Relaxed structures from a DFT study of an ordered monolayer of the alcohol C8H18O (R-OH → RO* + ½ H2, R = octyl) on bare W(110)

They can include metastable forms, forms that only their symmetry keeps from distorting, and reference structures, such as a clean host or a free molecule. Many lattices were held, and may come from another functional. Learned potentials proposed many of the starting structures, and made any amorphous part.

A slab (8 C, 17 H, 1 O and 12 W atoms), relaxed in rev-vdW-DF2 with the first 6 atoms held:
38
Lattice="0.9126 5.1624 0 -3.6504 2.5812 0 0 0 36" pbc="T T F"
W -1.825 1.291 1
W -2.738 3.872 1
W 0 3.872 1
W 0 0 3.235
W -0.913 2.581 3.235
W -1.825 5.162 3.235
W -2.727 3.864 5.484
W 0.01 3.865 5.492
W -0.902 6.443 5.485
W -3.603 2.547 7.696
W -0.875 2.547 7.686
W -1.812 5.151 7.659
O -0.578 4.262 9.136
C -0.705 4.207 10.578
H -1.219 6.285 10.68
H -1.701 3.774 10.792
H 0.068 3.501 10.94
H -0.439 0.786 11.062
C -0.558 5.575 11.217
C -0.911 5.539 12.704
H -2.372 2.466 12.831
H -1.941 5.146 12.823
H -0.253 4.824 13.236
H -0.699 2.132 13.297
C -1.734 1.745 13.38
C -2.154 1.713 14.849
H -2.277 6.485 14.922
H -2.703 3.803 14.989
H -0.61 6.149 15.396
C -2.08 3.072 15.543
H -1.043 3.459 15.484
C -2.526 3.034 17.005
H -3.565 2.659 17.056
H -3.049 5.146 17.171
H -1.912 2.296 17.554
C -2.434 4.395 17.693
H -1.395 4.767 17.697
H -2.775 4.347 18.739

A slab (8 C, 17 H, 1 O and 12 W atoms), relaxed in rev-vdW-DF2 with the first 6 atoms held:
38
Lattice="0.9126 5.1624 0 -3.6504 2.5812 0 0 0 36" pbc="T T F"
W -1.825 1.291 1
W -2.738 3.872 1
W 0 3.872 1
W 0 0 3.235
W -0.913 2.581 3.235
W -1.825 5.162 3.235
W -2.743 3.872 5.471
W -0.002 3.872 5.5
W -0.919 6.455 5.496
W -0.925 2.594 7.598
W 0.907 5.139 7.713
W -1.847 5.194 7.718
O -0.43 5.225 9.383
H -1.392 2.095 9.909
C -1.332 1.079 10.397
H -2.523 6.031 10.759
H -0.361 1.02 10.924
C -1.59 6.09 11.353
H -1.433 3.958 11.696
H -2.571 1.856 11.953
C -1.451 4.89 12.292
H -0.468 4.947 12.799
H 0.115 2.087 12.868
C -2.551 4.818 13.353
H -2.211 2.745 13.885
H -2.622 5.797 13.868
C -2.315 3.723 14.393
H -1.342 3.902 14.891
H -0.741 0.876 14.951
C -3.416 3.625 15.45
H -2.167 6.711 15.94
H 0.139 2.014 15.976
C -3.172 2.514 16.472
H -2.195 2.679 16.962
H -0.691 4.817 17.074
C 0.297 4.993 17.534
H -0.688 0.761 18.121
H 0.493 4.168 18.237

A slab (8 C, 17 H, 1 O and 12 W atoms), relaxed in rev-vdW-DF2 with the first 6 atoms held:
38
Lattice="0.9126 5.1624 0 -3.6504 2.5812 0 0 0 36" pbc="T T F"
W -1.825 1.291 1
W -2.738 3.872 1
W 0 3.872 1
W 0 0 3.235
W -0.913 2.581 3.235
W -1.825 5.162 3.235
W -2.743 3.862 5.486
W 0.001 3.875 5.47
W -0.914 6.45 5.509
W -0.909 2.629 7.609
W -1.844 5.181 7.609
W 0.002 0.02 7.924
O -0.204 0.231 9.825
H -0.537 2.292 10.02
C -0.382 1.371 10.652
H -1.939 4.362 10.941
H -1.314 1.233 11.233
C -2.836 4.168 11.563
H 0.502 3.683 12.001
H -2.645 3.224 12.108
C -3.066 5.31 12.555
H -0.39 2.58 13.061
H -0.99 5.574 13.136
C -1.972 5.411 13.62
H -3.237 2.326 14.126
H -1.886 4.44 14.144
C -2.226 6.515 14.646
H 0.445 3.758 15.134
H -1.071 1.628 15.226
C -2.05 1.457 15.715
H -2.412 3.531 16.204
H -1.044 5.65 16.242
C -2.306 2.567 16.736
H -3.279 2.39 17.23
H -0.228 2.882 17.33
C -1.209 2.682 17.794
H -1.115 1.749 18.373
H -1.418 3.498 18.504

A slab (16 C, 34 H, 2 O and 28 W atoms), relaxed in rev-vdW-DF2 with the first 14 atoms held:
80
Lattice="0 7.7436 0 -6.3882 2.5812 0 0 0 36" pbc="T T F"
W -1.825 1.291 1
W -5.476 3.872 1
W -2.738 3.872 1
W 0 3.872 1
W -3.65 6.453 1
W -0.913 6.453 1
W -4.563 9.034 1
W 0 0 3.235
W -3.65 2.581 3.235
W -0.913 2.581 3.235
W -4.563 5.162 3.235
W -1.825 5.162 3.235
W -5.476 7.744 3.235
W -2.738 7.744 3.235
W -1.819 1.289 5.503
W -5.469 3.865 5.475
W -2.734 3.866 5.487
W -6.365 6.444 5.484
W -3.646 6.446 5.502
W -0.916 6.455 5.48
W -4.543 9.026 5.512
W -1.752 5.148 7.634
W -0.893 2.529 7.668
W -3.674 2.647 7.69
W -4.533 5.134 7.7
W -5.524 7.767 7.67
W -6.319 10.279 7.66
W -2.663 7.662 7.768
O -2.389 1.733 9.135
O -4.301 6.852 9.135
H -0.18 1.096 10.34
C -2.146 1.906 10.563
H -2.566 5.807 10.629
C -4.463 6.791 10.58
H -1.859 2.964 10.708
H -5.529 6.566 10.773
H -3.933 4.731 10.932
H -1.387 7.657 10.858
C -1.052 0.955 11.015
H -4.244 7.798 10.976
H -3.102 1.727 11.091
C -3.535 5.738 11.164
H -5.066 2.794 12.148
C -0.599 1.15 12.46
H -1.386 4.899 12.541
H -0.199 2.174 12.595
C -3.294 5.898 12.664
H -6.328 9.429 12.695
C -5.92 2.704 12.849
H -2.912 6.918 12.869
H -2.713 3.851 13.059
H -1.462 1.063 13.151
C -2.291 4.867 13.183
H -4.247 5.811 13.225
H -3.54 1.82 13.975
C -5.423 2.841 14.287
H -4.982 3.846 14.432
H -6.354 6.656 14.458
H -4.845 8.513 14.537
C -1.875 5.072 14.638
C -4.399 9.518 14.675
H -1.453 6.088 14.761
H -6.283 2.787 14.982
H -1.28 3.021 14.989
C -0.858 4.036 15.116
H -2.771 5.036 15.289
H -2 0.862 15.804
C -3.888 1.911 16.11
H -3.438 2.912 16.24
H -4.907 5.753 16.367
H -3.312 7.57 16.405
C -2.87 8.577 16.481
C -0.418 4.223 16.568
H -6.373 7.815 16.688
H -4.745 9.615 16.807
H -6.233 4.738 16.976
C -5.796 5.75 17.02
H -1.307 4.194 17.226
H -2.497 8.703 17.51
H -5.455 5.925 18.052

A slab (16 C, 34 H, 2 O and 28 W atoms), relaxed in rev-vdW-DF2 with the first 14 atoms held:
80
Lattice="-9.1259 2.5812 0 -0.9126 -5.1624 0 0 0 36" pbc="T T F"
W -2.738 -3.872 1
W -9.126 -1.291 1
W -6.388 -1.291 1
W -3.65 -1.291 1
W -0.913 -1.291 1
W -7.301 1.291 1
W -4.563 1.291 1
W -7.301 -2.581 3.235
W -4.563 -2.581 3.235
W -1.825 -2.581 3.235
W -8.213 0 3.235
W -5.476 0 3.235
W -2.738 0 3.235
W 0 0 3.235
W -2.729 -3.873 5.49
W -9.13 -1.29 5.475
W -6.385 -1.294 5.492
W -3.643 -1.293 5.473
W -0.9 -1.295 5.492
W -7.304 1.292 5.504
W -4.562 1.286 5.494
W -1.874 -2.654 7.645
W -7.324 -2.485 7.623
W -2.684 -0.082 7.649
W -4.537 -2.574 7.712
W -8.188 -0.003 7.706
W -5.405 0.025 7.683
W -0.01 -0.032 7.74
O -6.089 -3.446 9.096
O -8.566 1.247 9.396
H -1.343 -1.869 10.084
C -0.337 -1.592 10.493
C -6.169 -3.465 10.556
H -1.571 -4.654 10.7
H -7.522 -1.821 10.683
H -5.813 -1.356 10.706
H -6.034 0.956 10.811
H -5.187 -3.82 10.921
C -6.533 -2.099 11.097
H -9.074 0.122 11.055
C -0.468 -0.358 11.366
H -2.557 -0.606 11.864
H -8.629 2.414 11.874
C -1.594 -0.461 12.394
H -2.714 -3.485 12.63
C -6.566 -2.045 12.631
H -7.017 0.07 12.572
H -8.419 -0.964 12.847
H -7.028 -2.965 13.04
H -5.532 -2.019 13.026
H -1.45 -1.355 13.03
C -7.355 -0.829 13.123
C -2.585 -4.377 13.276
H -1.613 -4.241 13.792
H -3.767 0.648 13.81
C -2.787 0.746 14.32
H -8.021 1.472 14.419
H -3.811 -2.273 14.6
C -7.264 -0.548 14.622
H -9.251 0.276 14.842
H -6.222 -0.285 14.884
H -2.674 -0.161 14.943
C -8.206 0.579 15.052
C -3.715 -3.184 15.223
H -7.502 -1.466 15.194
H -5.807 -3.263 15.749
H -2.736 -3.098 15.737
C -4.831 -3.203 16.268
H -9.823 -2.177 16.292
C -8.086 0.978 16.523
H -4.894 -1.051 16.611
H -7.05 1.307 16.729
H -0.984 -0.822 16.759
H -3.835 1.038 16.872
C -9.067 2.085 16.911
C -4.81 -1.984 17.189
H -8.255 0.088 17.158
H -3.868 -1.938 17.761
H -5.64 -2.003 17.913
H -8.957 2.379 17.966

A slab (16 C, 34 H, 2 O and 28 W atoms), relaxed in rev-vdW-DF2 with the first 14 atoms held:
80
Lattice="0 7.7436 0 -6.3882 2.5812 0 0 0 36" pbc="T T F"
W -1.825 1.291 1
W -5.476 3.872 1
W -2.738 3.872 1
W 0 3.872 1
W -3.65 6.453 1
W -0.913 6.453 1
W -4.563 9.034 1
W 0 0 3.235
W -3.65 2.581 3.235
W -0.913 2.581 3.235
W -4.563 5.162 3.235
W -1.825 5.162 3.235
W -5.476 7.744 3.235
W -2.738 7.744 3.235
W -1.833 1.3 5.482
W -5.455 3.861 5.521
W -2.74 3.866 5.501
W -6.366 6.433 5.469
W -0.903 6.449 5.493
W -3.659 6.453 5.484
W -4.558 9.028 5.51
W -1.769 5.163 7.584
W -0.066 0.028 7.66
W -0.866 2.577 7.66
W -5.422 7.7 7.697
W -2.683 7.732 7.653
W -3.562 2.565 7.798
W -4.568 5.191 7.753
O -5.275 9.375 9.112
O -3.833 4.026 9.372
H -1.324 3.135 10.243
H -2.453 5.314 10.268
C -3.04 4.402 10.524
H -3.618 8.223 10.606
C -5.428 9.357 10.563
H -0.119 6.646 10.77
H -5.118 2.608 10.926
H -5.059 7.262 10.936
C -2.121 3.293 11.003
H -2.677 2.342 11.056
C -4.584 8.239 11.152
H -3.756 4.692 11.319
H -6.029 5.07 12.041
H -0.96 4.574 12.32
C -1.475 3.593 12.354
H -2.419 7.362 12.478
C -4.306 8.394 12.648
H -0.967 1.514 12.68
H -3.898 1.661 12.846
C -0.479 2.505 12.766
H -3.748 6.335 13.022
H -2.259 3.687 13.131
C -3.308 7.344 13.141
H -5.246 8.327 13.231
H -4.475 4.177 13.912
C -6.33 5.263 14.186
H -5.852 6.256 14.282
H -0.96 6.526 14.363
H -5.812 3.183 14.5
C -5.338 4.179 14.609
C -2.859 7.536 14.588
H -2.424 8.548 14.706
H -0.791 2.689 14.897
H -2.272 5.479 14.91
C -1.84 6.49 15.038
H -3.739 7.505 15.259
H -2.95 3.271 15.785
C -4.831 4.347 16.042
H -4.37 5.347 16.149
H -5.873 8.18 16.25
H -4.279 2.265 16.4
C -3.828 3.269 16.453
C -1.375 6.663 16.483
H -0.933 7.67 16.603
H -5.693 4.339 16.735
H -0.811 4.59 16.864
C -0.367 5.598 16.913
H -2.254 6.636 17.154
H -3.465 3.421 17.482
H -0.013 5.761 17.942

A slab (8 C, 17 H, 1 O and 16 W atoms), relaxed in rev-vdW-DF2 with the first 8 atoms held:
42
Lattice="5.4756 0 0 -1.8252 5.1624 0 0 0 36" pbc="T T F"
W 0.913 1.291 1
W 3.65 1.291 1
W 0 3.872 1
W 2.738 3.872 1
W 0 0 3.235
W 2.738 0 3.235
W -0.913 2.581 3.235
W 1.825 2.581 3.235
W 0.907 1.291 5.498
W 3.644 1.289 5.504
W -0.002 3.88 5.501
W 2.727 3.88 5.464
W 4.492 2.634 7.631
W 5.431 0.028 7.734
W 1.785 2.61 7.705
W 0.986 5.111 7.694
O 1.524 0.882 9.097
C 1.704 1.084 10.535
H 2.69 1.574 10.631
H 0.913 1.794 10.842
H 0.349 4.17 10.76
H 3.312 4.203 10.84
C -0.18 4.958 11.334
C -1.583 4.498 11.737
H 5.177 0.193 12.187
H 4.321 2.436 12.25
H 0.418 5.124 12.25
H 1.846 2.807 12.648
C 3.942 3.351 12.749
C 2.601 3.048 13.418
H -0.79 3.594 13.533
H 2.234 3.964 13.922
H 3.174 1.035 13.974
H 0.667 1.179 14.114
C 2.674 1.909 14.437
C 1.305 1.479 14.967
H 3.323 2.21 15.283
H 0.801 2.349 15.428
H 0.057 4.619 15.541
C 1.382 0.337 15.978
H 0.381 0.021 16.313
H 1.957 0.633 16.871

A slab (8 C, 17 H, 1 O and 16 W atoms), relaxed in rev-vdW-DF2 with the first 8 atoms held:
42
Lattice="-5.4756 0 0 -0.9126 -5.1624 0 0 0 36" pbc="T T F"
W -5.476 -3.872 1
W -2.738 -3.872 1
W -3.65 -1.291 1
W -0.913 -1.291 1
W -4.563 -2.581 3.235
W -1.825 -2.581 3.235
W -2.738 0 3.235
W 0 0 3.235
W -5.481 -3.873 5.498
W -2.742 -3.868 5.498
W -3.66 -1.29 5.476
W -0.926 -1.273 5.488
W -4.63 -2.516 7.645
W -1.876 -2.578 7.694
W -5.419 -0.023 7.695
W -2.788 -0.009 7.702
O -2.198 -4.285 9.091
C -2.489 -4.249 10.522
H -3.249 -3.455 10.636
H -4.439 -0.394 10.829
H -2.037 -0.061 10.764
H -0.655 -3.197 10.921
C -1.274 -3.987 11.393
C -4.995 -0.058 11.727
H -0.194 -0.894 11.998
H -1.661 -3.556 12.336
H -2.618 -1.359 12.415
H -4.285 -4.107 12.639
C -4.95 -4.956 12.891
C -3.19 -1 13.293
H -3.855 -1.837 13.583
H -5.535 -4.621 13.77
H -0.742 -2.184 13.965
H -2.494 -5.002 14.157
C -2.228 -0.694 14.441
C -1.346 -1.877 14.839
H -1.989 -2.743 15.087
H -2.807 -0.355 15.322
H -5.252 -0.703 15.796
C -0.421 -1.57 16.016
H -5.241 -2.424 16.252
H -1 -1.331 16.922

A slab (8 C, 17 H, 1 O and 16 W atoms), relaxed in rev-vdW-DF2 with the first 8 atoms held:
42
Lattice="5.4756 0 0 -1.8252 5.1624 0 0 0 36" pbc="T T F"
W 0.913 1.291 1
W 3.65 1.291 1
W 0 3.872 1
W 2.738 3.872 1
W 0 0 3.235
W 2.738 0 3.235
W -0.913 2.581 3.235
W 1.825 2.581 3.235
W 0.929 1.286 5.494
W 3.638 1.292 5.493
W 0.017 3.861 5.491
W 2.723 3.885 5.495
W -0.885 2.602 7.608
W 3.619 5.146 7.621
W 1.8 2.575 7.749
W 0.943 5.132 7.757
O 2.226 1.27 9.359
H 4.032 1.864 10.226
C 3.01 1.543 10.54
H 1.755 4.667 10.868
H 2.521 2.39 11.054
H -0.736 4.7 11.077
C 3.08 0.318 11.431
C -0.112 5.016 11.936
H 3.737 0.563 12.288
H 1.187 0.712 12.401
H 0.409 2.979 12.451
H 3.401 3.253 12.82
C -0.007 3.877 12.951
C 4.133 3.522 13.604
H 0.721 4.151 13.738
H 3.722 4.422 14.103
H 4.738 1.517 14.157
H 2.233 1.618 14.298
C 4.226 2.384 14.621
C 2.862 1.936 15.15
H -0.606 2.695 15.467
H 2.343 2.801 15.602
H 1.646 5.09 15.746
C 2.954 0.804 16.172
H 1.957 0.475 16.505
H 3.52 1.119 17.064
